Relaxed structures from a DFT study of butanal adsorbed on dried amorphous SiO2, with strained, exposed Si and 1.4 free OH per nm²

They can include metastable forms and reference structures, such as a clean host or a free molecule. Learned potentials proposed many of the starting structures, and made any amorphous part.

A slab (C4H16O59Si29), relaxed in r2SCAN+rVV10 with the first 34 atoms held:
108
Lattice="12.0481 0 0 -0.1842 12.0409 0 0 0 31" pbc="T T F"
H 6.495 8.504 5
H 1.397 2.37 5.221
H 5.891 4.253 5.189
H 11.44 11.547 5.236
O 0.269 11.591 5.618
O 0.771 2.226 5.933
O 8.161 3.645 6.092
H 10.633 4.226 6.212
Si 6.606 3.958 6.436
Si 6.571 8.685 6.449
Si 0.771 0.764 6.654
O 7.192 10.182 6.744
H 2.94 4.14 6.884
Si 9.444 3.98 7.027
O 5.941 2.668 7.147
O 7.549 7.546 7.092
O 5.076 8.57 7.086
O 2.237 0.405 7.21
O 6.488 5.182 7.481
O 9.145 0.083 7.704
O 11.695 0.874 7.784
O 9.067 5.368 7.81
O 3.884 10.753 7.875
O 9.703 2.679 7.951
Si 7.654 6.183 7.968
Si 7.948 10.878 8
Si 3.326 0.06 8.346
Si 10.2 1.178 8.301
Si 4.285 9.267 8.312
O 8.806 9.659 8.647
O 2.967 8.441 8.835
O 6.863 11.426 9.101
O 5.329 9.28 9.562
O 2.308 11.819 9.685
Si 2.999 4.279 8.364
O 3.075 5.873 8.534
Si 5.359 2.492 8.63
O 4.487 1.139 8.656
O 4.362 3.691 9.018
O 1.771 3.614 9.215
O 7.377 6.418 9.545
O 6.678 2.595 9.554
Si 2.867 7.037 9.605
O 10.408 1.047 9.882
Si 9.16 9.513 10.246
O 1.416 6.792 10.289
O 10.64 10.062 10.557
O 9.194 3.194 10.704
O 4.103 7.119 10.665
Si 7.109 11.61 10.689
Si 7.715 2.529 10.769
Si 1.371 3.286 10.766
O 9.022 7.992 10.776
O 11.82 3.091 10.87
O 8.076 0.957 10.98
Si 10.479 2.204 11.015
Si 7.733 7.031 10.996
Si 5.046 8.425 10.952
O 8.056 10.369 11.079
Si 2.034 0.274 11.164
O 2.108 1.912 11.251
O 6.455 7.892 11.525
O 0.325 11.868 11.457
O 1.766 4.599 11.683
O 5.827 11.801 11.669
Si 1.201 6.139 11.761
Si 11.342 10.685 11.889
O 4.293 9.36 12.025
O 6.982 3.112 12.062
O 8.049 5.906 12.114
O 11.724 6.102 12.329
O 2.826 11.622 12.266
O 10.403 1.475 12.436
O 0.255 9.501 12.476
O 1.941 7.251 12.719
O 10.163 11.152 12.908
Si 3.603 10.419 13.034
Si 6.273 0.042 13.291
Si 9.4 0.488 13.367
Si 1.192 8.552 13.389
O 7.693 11.695 13.482
Si 7.358 2.738 13.598
Si 8.221 5.725 13.727
O 6.154 1.589 13.875
Si 11.382 6.339 13.921
O 2.453 9.535 13.875
O 4.847 11.14 13.89
O 8.689 1.933 13.959
O 9.778 6.089 14.101
O 7.626 4.256 14.208
O 0.046 7.785 14.344
H 6.438 6.832 14.464
O 7.393 6.861 14.546
H 8.736 10.028 14.725
H 11.794 4.367 14.863
O 0.102 5.258 14.863
O 10.152 0.313 15.036
H 6.416 9.335 15.441
C 9.014 10.249 15.753
C 9.888 11.418 15.843
H 9.511 9.389 16.209
H 7.321 11.529 16.201
C 6.719 9.475 16.478
C 7.742 10.595 16.584
H 7.127 8.53 16.837
H 10.487 11.548 16.754
H 5.832 9.724 17.063
H 8.018 10.768 17.628

A slab (C4H16O59Si29), relaxed in r2SCAN+rVV10 with the first 34 atoms held:
108
Lattice="12.0481 0 0 -0.1842 12.0409 0 0 0 31" pbc="T T F"
H 6.495 8.504 5
H 1.397 2.37 5.221
H 5.891 4.253 5.189
H 11.44 11.547 5.236
O 0.269 11.591 5.618
O 0.771 2.226 5.933
O 8.161 3.645 6.092
H 10.633 4.226 6.212
Si 6.606 3.958 6.436
Si 6.571 8.685 6.449
Si 0.771 0.764 6.654
O 7.192 10.182 6.744
H 2.94 4.14 6.884
Si 9.444 3.98 7.027
O 5.941 2.668 7.147
O 7.549 7.546 7.092
O 5.076 8.57 7.086
O 2.237 0.405 7.21
O 6.488 5.182 7.481
O 9.145 0.083 7.704
O 11.695 0.874 7.784
O 9.067 5.368 7.81
O 3.884 10.753 7.875
O 9.703 2.679 7.951
Si 7.654 6.183 7.968
Si 7.948 10.878 8
Si 3.326 0.06 8.346
Si 10.2 1.178 8.301
Si 4.285 9.267 8.312
O 8.806 9.659 8.647
O 2.967 8.441 8.835
O 6.863 11.426 9.101
O 5.329 9.28 9.562
O 2.308 11.819 9.685
Si 3.007 4.276 8.363
O 3.083 5.872 8.529
Si 5.363 2.488 8.63
O 4.486 1.138 8.655
O 4.37 3.69 9.02
O 1.779 3.609 9.212
O 6.689 2.575 9.543
O 7.374 6.419 9.544
Si 2.87 7.035 9.6
O 10.402 1.048 9.883
Si 9.161 9.511 10.245
O 1.416 6.784 10.277
O 10.642 10.057 10.557
O 9.19 3.192 10.714
O 4.103 7.117 10.663
Si 7.109 11.606 10.692
Si 7.71 2.528 10.772
Si 1.373 3.282 10.761
O 9.02 7.99 10.773
O 11.82 3.095 10.855
O 8.073 0.955 11.002
Si 10.48 2.208 11.014
Si 7.73 7.032 10.995
Si 5.043 8.424 10.951
O 8.061 10.37 11.079
Si 2.033 0.27 11.165
O 2.104 1.907 11.253
O 6.453 7.895 11.525
O 0.325 11.861 11.455
O 1.769 4.595 11.677
Si 1.2 6.132 11.749
O 5.833 11.784 11.681
Si 11.336 10.686 11.89
O 6.95 3.126 12.042
O 4.283 9.355 12.023
O 8.042 5.907 12.112
O 11.723 6.092 12.315
O 2.821 11.617 12.27
O 10.424 1.477 12.434
O 0.24 9.5 12.493
O 1.939 7.249 12.703
O 10.157 11.159 12.905
Si 3.602 10.415 13.036
Si 6.278 0.029 13.304
Si 9.387 0.509 13.35
Si 1.189 8.542 13.382
O 7.697 11.691 13.513
Si 7.328 2.751 13.578
Si 8.21 5.728 13.725
O 6.142 1.588 13.862
O 8.674 1.96 13.902
Si 11.379 6.313 13.908
O 2.447 9.527 13.877
O 4.842 11.133 13.895
O 9.778 6.06 14.094
O 7.594 4.264 14.199
O 0.05 7.757 14.336
H 6.461 6.923 14.417
O 7.411 6.88 14.546
O 0.103 5.23 14.845
H 11.784 4.343 14.852
O 10.099 0.334 15.036
H 9.374 10.442 15.166
C 9.894 11.288 15.63
H 0.457 11.058 15.751
H 11.749 9.477 15.915
C -0.071 10.402 16.449
C 10.648 11.094 16.868
H 1.728 9.635 17.341
H 11.037 0.01 17.35
H 10.105 10.429 17.543
C 0.798 10.105 17.661
H 1.048 11.018 18.203
H 0.294 9.424 18.349

A slab (C4H16O59Si29), relaxed in r2SCAN+rVV10 with the first 34 atoms held:
108
Lattice="12.0481 0 0 -0.1842 12.0409 0 0 0 31" pbc="T T F"
H 6.495 8.504 5
H 1.397 2.37 5.221
H 5.891 4.253 5.189
H 11.44 11.547 5.236
O 0.269 11.591 5.618
O 0.771 2.226 5.933
O 8.161 3.645 6.092
H 10.633 4.226 6.212
Si 6.606 3.958 6.436
Si 6.571 8.685 6.449
Si 0.771 0.764 6.654
O 7.192 10.182 6.744
H 2.94 4.14 6.884
Si 9.444 3.98 7.027
O 5.941 2.668 7.147
O 7.549 7.546 7.092
O 5.076 8.57 7.086
O 2.237 0.405 7.21
O 6.488 5.182 7.481
O 9.145 0.083 7.704
O 11.695 0.874 7.784
O 9.067 5.368 7.81
O 3.884 10.753 7.875
O 9.703 2.679 7.951
Si 7.654 6.183 7.968
Si 7.948 10.878 8
Si 3.326 0.06 8.346
Si 10.2 1.178 8.301
Si 4.285 9.267 8.312
O 8.806 9.659 8.647
O 2.967 8.441 8.835
O 6.863 11.426 9.101
O 5.329 9.28 9.562
O 2.308 11.819 9.685
Si 2.997 4.279 8.364
O 3.071 5.874 8.536
Si 5.358 2.493 8.63
O 4.487 1.138 8.655
O 4.359 3.69 9.017
O 1.767 3.616 9.215
O 7.377 6.42 9.545
O 6.674 2.599 9.559
Si 2.865 7.038 9.606
O 10.409 1.047 9.882
Si 9.161 9.512 10.244
O 1.414 6.796 10.292
O 10.645 10.057 10.543
O 9.194 3.194 10.7
O 4.101 7.12 10.666
Si 7.109 11.608 10.69
Si 7.715 2.53 10.771
Si 1.37 3.289 10.767
O 9.021 7.992 10.777
O 11.82 3.091 10.875
O 8.075 0.957 10.982
Si 10.478 2.205 11.015
Si 7.731 7.032 10.997
Si 5.043 8.426 10.953
O 8.06 10.371 11.077
Si 2.035 0.278 11.162
O 2.111 1.915 11.25
O 0.324 11.875 11.448
O 6.452 7.894 11.526
O 1.763 4.603 11.683
O 5.828 11.797 11.672
Si 1.198 6.141 11.763
Si 11.344 10.688 11.872
O 4.285 9.362 12.022
O 6.99 3.114 12.067
O 8.043 5.908 12.117
O 11.722 6.106 12.334
O 2.822 11.625 12.267
O 10.397 1.48 12.439
O 0.256 9.506 12.467
O 1.937 7.254 12.723
O 10.162 11.157 12.883
Si 3.601 10.423 13.034
Si 6.273 0.036 13.296
Si 9.387 0.491 13.361
Si 1.189 8.559 13.385
O 7.692 11.685 13.485
Si 7.362 2.739 13.604
Si 8.215 5.732 13.731
O 6.158 1.587 13.872
Si 11.376 6.348 13.924
O 2.448 9.54 13.875
O 4.843 11.141 13.89
O 8.691 1.93 13.972
O 9.774 6.093 14.104
O 7.631 4.258 14.212
O 0.037 7.801 14.342
H 6.445 6.909 14.401
O 7.392 6.873 14.547
H 11.783 4.39 14.891
O 0.099 5.278 14.875
H 9.109 10.352 15.002
O 10.053 0.174 15.057
C 9.722 11.083 15.541
H 10.932 9.778 16.544
H 0.132 0.026 16.782
C 10.362 10.688 16.797
H 9.563 10.301 17.448
C 11.222 11.737 17.478
H 10.795 0.576 17.694
H 0.438 10.335 18.546
C 11.854 11.2 18.755
H 0.426 11.958 19.232
H 11.092 10.89 19.473

A slab (C4H16O59Si29), relaxed in r2SCAN+rVV10 with the first 34 atoms held:
108
Lattice="12.0481 0 0 -0.1842 12.0409 0 0 0 31" pbc="T T F"
H 6.495 8.504 5
H 1.397 2.37 5.221
H 5.891 4.253 5.189
H 11.44 11.547 5.236
O 0.269 11.591 5.618
O 0.771 2.226 5.933
O 8.161 3.645 6.092
H 10.633 4.226 6.212
Si 6.606 3.958 6.436
Si 6.571 8.685 6.449
Si 0.771 0.764 6.654
O 7.192 10.182 6.744
H 2.94 4.14 6.884
Si 9.444 3.98 7.027
O 5.941 2.668 7.147
O 7.549 7.546 7.092
O 5.076 8.57 7.086
O 2.237 0.405 7.21
O 6.488 5.182 7.481
O 9.145 0.083 7.704
O 11.695 0.874 7.784
O 9.067 5.368 7.81
O 3.884 10.753 7.875
O 9.703 2.679 7.951
Si 7.654 6.183 7.968
Si 7.948 10.878 8
Si 3.326 0.06 8.346
Si 10.2 1.178 8.301
Si 4.285 9.267 8.312
O 8.806 9.659 8.647
O 2.967 8.441 8.835
O 6.863 11.426 9.101
O 5.329 9.28 9.562
O 2.308 11.819 9.685
Si 3 4.279 8.364
O 3.072 5.874 8.535
Si 5.36 2.492 8.631
O 4.486 1.139 8.655
O 4.363 3.692 9.017
O 1.771 3.615 9.216
O 7.377 6.418 9.545
O 6.677 2.589 9.558
Si 2.866 7.038 9.606
O 10.407 1.046 9.883
Si 9.162 9.509 10.243
O 1.415 6.794 10.292
O 10.65 10.05 10.535
O 9.194 3.191 10.703
O 4.102 7.119 10.666
Si 7.11 11.605 10.691
Si 7.715 2.527 10.774
Si 1.371 3.288 10.767
O 9.021 7.989 10.776
O 11.82 3.09 10.869
O 8.076 0.953 10.99
Si 10.479 2.203 11.016
Si 7.73 7.031 10.998
Si 5.043 8.426 10.953
O 8.062 10.368 11.075
Si 2.035 0.277 11.162
O 2.11 1.914 11.252
O 0.324 11.872 11.444
O 6.452 7.894 11.525
O 1.761 4.601 11.685
O 5.829 11.792 11.673
Si 1.198 6.141 11.764
Si 11.344 10.685 11.864
O 4.283 9.36 12.022
O 6.987 3.112 12.067
O 8.042 5.908 12.119
O 11.722 6.107 12.334
O 2.821 11.624 12.267
O 10.403 1.479 12.441
O 0.254 9.505 12.467
O 1.936 7.253 12.724
O 10.154 11.152 12.866
Si 3.601 10.422 13.034
Si 6.274 0.032 13.297
Si 9.386 0.49 13.357
Si 1.188 8.558 13.384
O 7.692 11.681 13.489
Si 7.361 2.736 13.604
Si 8.214 5.73 13.733
O 6.158 1.584 13.872
Si 11.376 6.348 13.924
O 2.446 9.54 13.876
O 4.842 11.138 13.891
O 8.691 1.928 13.968
O 9.775 6.091 14.104
O 7.63 4.255 14.212
O 0.035 7.803 14.343
H 6.443 6.89 14.43
O 7.394 6.869 14.552
H 11.789 4.391 14.893
O 0.102 5.28 14.876
O 10.083 0.158 15.034
H 9.077 10.361 15.007
C 9.766 11.057 15.501
H 11.029 9.678 16.298
H 0.137 11.934 16.472
C 10.53 10.595 16.66
C 11.514 11.583 17.26
H 9.808 10.204 17.392
H 11.155 0.422 17.613
H 0.831 10.092 18.043
C 0.267 10.959 18.393
H 0.979 11.674 18.806
H 11.664 10.628 19.204

A slab (C4H16O59Si29), relaxed in r2SCAN+rVV10 with the first 34 atoms held:
108
Lattice="12.0481 0 0 -0.1842 12.0409 0 0 0 31" pbc="T T F"
H 6.495 8.504 5
H 1.397 2.37 5.221
H 5.891 4.253 5.189
H 11.44 11.547 5.236
O 0.269 11.591 5.618
O 0.771 2.226 5.933
O 8.161 3.645 6.092
H 10.633 4.226 6.212
Si 6.606 3.958 6.436
Si 6.571 8.685 6.449
Si 0.771 0.764 6.654
O 7.192 10.182 6.744
H 2.94 4.14 6.884
Si 9.444 3.98 7.027
O 5.941 2.668 7.147
O 7.549 7.546 7.092
O 5.076 8.57 7.086
O 2.237 0.405 7.21
O 6.488 5.182 7.481
O 9.145 0.083 7.704
O 11.695 0.874 7.784
O 9.067 5.368 7.81
O 3.884 10.753 7.875
O 9.703 2.679 7.951
Si 7.654 6.183 7.968
Si 7.948 10.878 8
Si 3.326 0.06 8.346
Si 10.2 1.178 8.301
Si 4.285 9.267 8.312
O 8.806 9.659 8.647
O 2.967 8.441 8.835
O 6.863 11.426 9.101
O 5.329 9.28 9.562
O 2.308 11.819 9.685
Si 2.978 4.293 8.354
O 3.066 5.884 8.526
Si 5.341 2.506 8.634
O 4.484 1.142 8.652
O 4.333 3.696 9.007
O 1.742 3.637 9.198
O 6.591 2.645 9.648
O 7.394 6.404 9.552
Si 2.864 7.043 9.604
O 10.468 1.08 9.869
O 1.402 6.81 10.27
Si 9.105 9.524 10.277
O 9.167 3.246 10.545
O 4.092 7.121 10.671
O 10.519 10.171 10.72
Si 7.071 11.623 10.682
Si 7.733 2.515 10.759
Si 1.366 3.321 10.756
O 9.013 7.993 10.786
O 8.12 0.937 10.852
Si 10.455 2.3 10.921
O 11.808 3.165 10.88
Si 7.737 7.005 11.017
Si 5.048 8.421 10.958
O 7.95 10.335 11.084
Si 2.032 0.291 11.164
O 2.088 1.934 11.226
O 6.449 7.864 11.522
O 0.317 11.906 11.497
O 5.797 11.93 11.648
O 1.782 4.634 11.663
Si 1.203 6.172 11.749
O 4.296 9.402 11.988
Si 11.332 10.758 12.003
O 8.063 5.88 12.139
O 7.211 2.96 12.195
O 10.22 1.594 12.335
O 11.74 6.123 12.336
O 2.826 11.646 12.263
O 0.207 9.54 12.547
O 1.946 7.302 12.686
Si 3.614 10.435 13.024
H 4.056 5.331 13.132
O 10.264 11.33 13.142
Si 9.337 0.52 13.227
Si 6.268 0.073 13.284
H 3.986 2.861 13.276
O 7.703 11.716 13.312
Si 1.193 8.58 13.405
Si 7.543 2.646 13.757
Si 8.264 5.707 13.763
Si 11.413 6.34 13.938
O 2.453 9.567 13.86
O 4.854 11.175 13.865
O 6.272 1.567 14.004
H 2.518 3.505 14.011
C 3.605 3.455 14.107
C 4.203 4.856 14.107
O 9.824 6.079 14.113
O 8.833 1.746 14.247
O 7.842 4.171 14.275
H 5.285 4.808 14.262
H 6.476 6.987 14.378
O 0.102 7.769 14.367
O 4.852 7.646 14.495
O 7.402 6.77 14.589
O 0.151 5.239 14.847
H 3.841 2.922 15.03
H 11.759 4.395 14.973
H 2.476 5.692 15.128
C 3.572 5.728 15.178
C 3.957 7.163 15.158
H 3.349 7.828 15.806
H 3.797 5.36 16.192

A slab (C4H16O59Si29), relaxed in r2SCAN+rVV10 with the first 34 atoms held:
108
Lattice="12.0481 0 0 -0.1842 12.0409 0 0 0 31" pbc="T T F"
H 6.495 8.504 5
H 1.397 2.37 5.221
H 5.891 4.253 5.189
H 11.44 11.547 5.236
O 0.269 11.591 5.618
O 0.771 2.226 5.933
O 8.161 3.645 6.092
H 10.633 4.226 6.212
Si 6.606 3.958 6.436
Si 6.571 8.685 6.449
Si 0.771 0.764 6.654
O 7.192 10.182 6.744
H 2.94 4.14 6.884
Si 9.444 3.98 7.027
O 5.941 2.668 7.147
O 7.549 7.546 7.092
O 5.076 8.57 7.086
O 2.237 0.405 7.21
O 6.488 5.182 7.481
O 9.145 0.083 7.704
O 11.695 0.874 7.784
O 9.067 5.368 7.81
O 3.884 10.753 7.875
O 9.703 2.679 7.951
Si 7.654 6.183 7.968
Si 7.948 10.878 8
Si 3.326 0.06 8.346
Si 10.2 1.178 8.301
Si 4.285 9.267 8.312
O 8.806 9.659 8.647
O 2.967 8.441 8.835
O 6.863 11.426 9.101
O 5.329 9.28 9.562
O 2.308 11.819 9.685
Si 2.912 4.268 8.374
Si 5.328 2.523 8.625
O 2.998 5.861 8.563
O 4.497 1.137 8.659
O 4.276 3.673 9.011
O 1.672 3.591 9.225
O 7.391 6.436 9.541
O 6.629 2.765 9.553
Si 2.863 7.044 9.629
O 10.374 1.002 9.881
Si 9.176 9.567 10.258
O 1.444 6.799 10.374
O 10.678 10.047 10.596
O 9.207 3.202 10.716
O 4.124 7.127 10.661
Si 7.094 11.666 10.684
Si 7.68 2.634 10.751
Si 1.324 3.225 10.79
O 9.022 8.049 10.779
O 7.966 1.058 10.894
O 11.797 2.913 11.031
Si 7.744 7.074 10.979
Si 5.058 8.435 10.954
Si 10.39 2.106 11.057
O 8.125 10.49 11.098
Si 2.082 0.271 11.164
O 2.155 1.898 11.245
O 0.379 11.834 11.428
O 6.482 7.948 11.508
O 5.79 11.847 11.65
O 1.73 4.529 11.693
Si 1.232 6.079 11.816
Si 11.637 10.479 11.824
O 4.333 9.384 12.028
O 7.006 3.257 12.057
O 8.064 5.971 12.104
O 0.685 9.305 12.086
O 2.847 11.616 12.273
O 10.108 1.28 12.426
O 11.744 6.094 12.355
O 2.052 7.071 12.835
Si 3.638 10.425 13.043
O 10.711 10.732 13.132
Si 6.165 0.191 13.261
H 0.423 1.404 13.304
Si 1.349 8.469 13.318
O 7.584 11.914 13.485
Si 7.215 2.962 13.632
Si 9.134 0.798 13.651
Si 8.152 5.896 13.731
O 6.037 1.76 13.805
Si 11.351 6.448 13.913
O 2.533 9.492 13.881
O 4.82 11.234 13.893
O 9.737 6.231 14.08
O 8.556 2.227 14.174
O 7.456 4.478 14.223
O 0.044 7.922 14.202
H 2.729 1.292 14.333
H 0.993 11.25 14.336
C 0.553 1.284 14.379
H 2.01 2.886 14.535
O 7.246 7.002 14.484
H 7.528 7.918 14.45
C 10.901 11.205 14.464
O 10.037 0.058 14.764
C 1.908 1.834 14.809
H 11.801 1.865 14.849
C 0.198 11.86 14.771
O 0.036 5.446 14.958
H 10.767 10.331 15.107
H 11.636 4.624 15.167
H 2.041 1.754 15.89
H 0.327 11.775 15.856

A slab (C4H16O59Si29), relaxed in r2SCAN+rVV10 with the first 34 atoms held:
108
Lattice="12.0481 0 0 -0.1842 12.0409 0 0 0 31" pbc="T T F"
H 6.495 8.504 5
H 1.397 2.37 5.221
H 5.891 4.253 5.189
H 11.44 11.547 5.236
O 0.269 11.591 5.618
O 0.771 2.226 5.933
O 8.161 3.645 6.092
H 10.633 4.226 6.212
Si 6.606 3.958 6.436
Si 6.571 8.685 6.449
Si 0.771 0.764 6.654
O 7.192 10.182 6.744
H 2.94 4.14 6.884
Si 9.444 3.98 7.027
O 5.941 2.668 7.147
O 7.549 7.546 7.092
O 5.076 8.57 7.086
O 2.237 0.405 7.21
O 6.488 5.182 7.481
O 9.145 0.083 7.704
O 11.695 0.874 7.784
O 9.067 5.368 7.81
O 3.884 10.753 7.875
O 9.703 2.679 7.951
Si 7.654 6.183 7.968
Si 7.948 10.878 8
Si 3.326 0.06 8.346
Si 10.2 1.178 8.301
Si 4.285 9.267 8.312
O 8.806 9.659 8.647
O 2.967 8.441 8.835
O 6.863 11.426 9.101
O 5.329 9.28 9.562
O 2.308 11.819 9.685
Si 2.93 4.265 8.369
O 3.02 5.859 8.549
Si 5.334 2.518 8.625
O 4.496 1.136 8.66
O 4.292 3.674 9.014
O 1.692 3.578 9.21
O 6.646 2.742 9.541
O 7.393 6.433 9.543
Si 2.874 7.038 9.619
O 10.381 1.004 9.879
Si 9.18 9.564 10.258
O 1.454 6.776 10.355
O 10.681 10.041 10.605
Si 7.687 2.632 10.748
O 9.213 3.203 10.72
O 4.132 7.124 10.653
Si 7.102 11.666 10.684
Si 1.344 3.216 10.776
O 9.025 8.046 10.776
O 7.979 1.057 10.911
Si 10.411 2.119 11.044
O 11.809 2.934 11.002
Si 7.745 7.074 10.981
Si 5.06 8.434 10.954
O 8.133 10.491 11.098
Si 2.082 0.254 11.174
O 2.147 1.881 11.247
O 6.485 7.948 11.507
O 0.386 11.809 11.491
O 1.784 4.51 11.674
O 5.805 11.842 11.657
Si 1.271 6.053 11.799
Si 11.639 10.442 11.844
O 6.991 3.27 12.037
O 4.334 9.38 12.031
O 8.067 5.977 12.111
O 0.688 9.261 12.07
O 11.787 6.034 12.345
O 2.866 11.619 12.277
O 10.162 1.283 12.412
O 2.099 7.055 12.802
Si 3.646 10.424 13.048
O 10.725 10.631 13.185
Si 6.183 0.188 13.266
Si 1.377 8.438 13.297
O 7.609 11.929 13.495
Si 9.153 0.831 13.619
Si 7.208 2.977 13.61
Si 8.178 5.89 13.735
O 6.05 1.762 13.799
Si 11.392 6.38 13.902
O 2.527 9.493 13.874
O 4.838 11.228 13.896
O 8.572 2.263 14.119
O 9.777 6.169 14.065
O 7.437 4.489 14.213
O 0.1 7.842 14.183
H -0.153 11.973 14.223
C 11.013 11.341 14.393
O 7.334 7.026 14.518
H 7.728 7.897 14.602
O 10.102 0.127 14.713
H 9.851 8.917 14.852
O 0.061 5.379 14.959
H 11.636 4.58 15.196
H 0.077 9.839 15.439
C 11.204 10.407 15.569
C 10.025 9.465 15.783
H 9.127 10.059 15.975
H 11.345 11.041 16.449
H 11.162 7.889 16.745
C 10.268 8.49 16.926
H 9.425 7.808 17.053
H 10.411 9.02 17.87
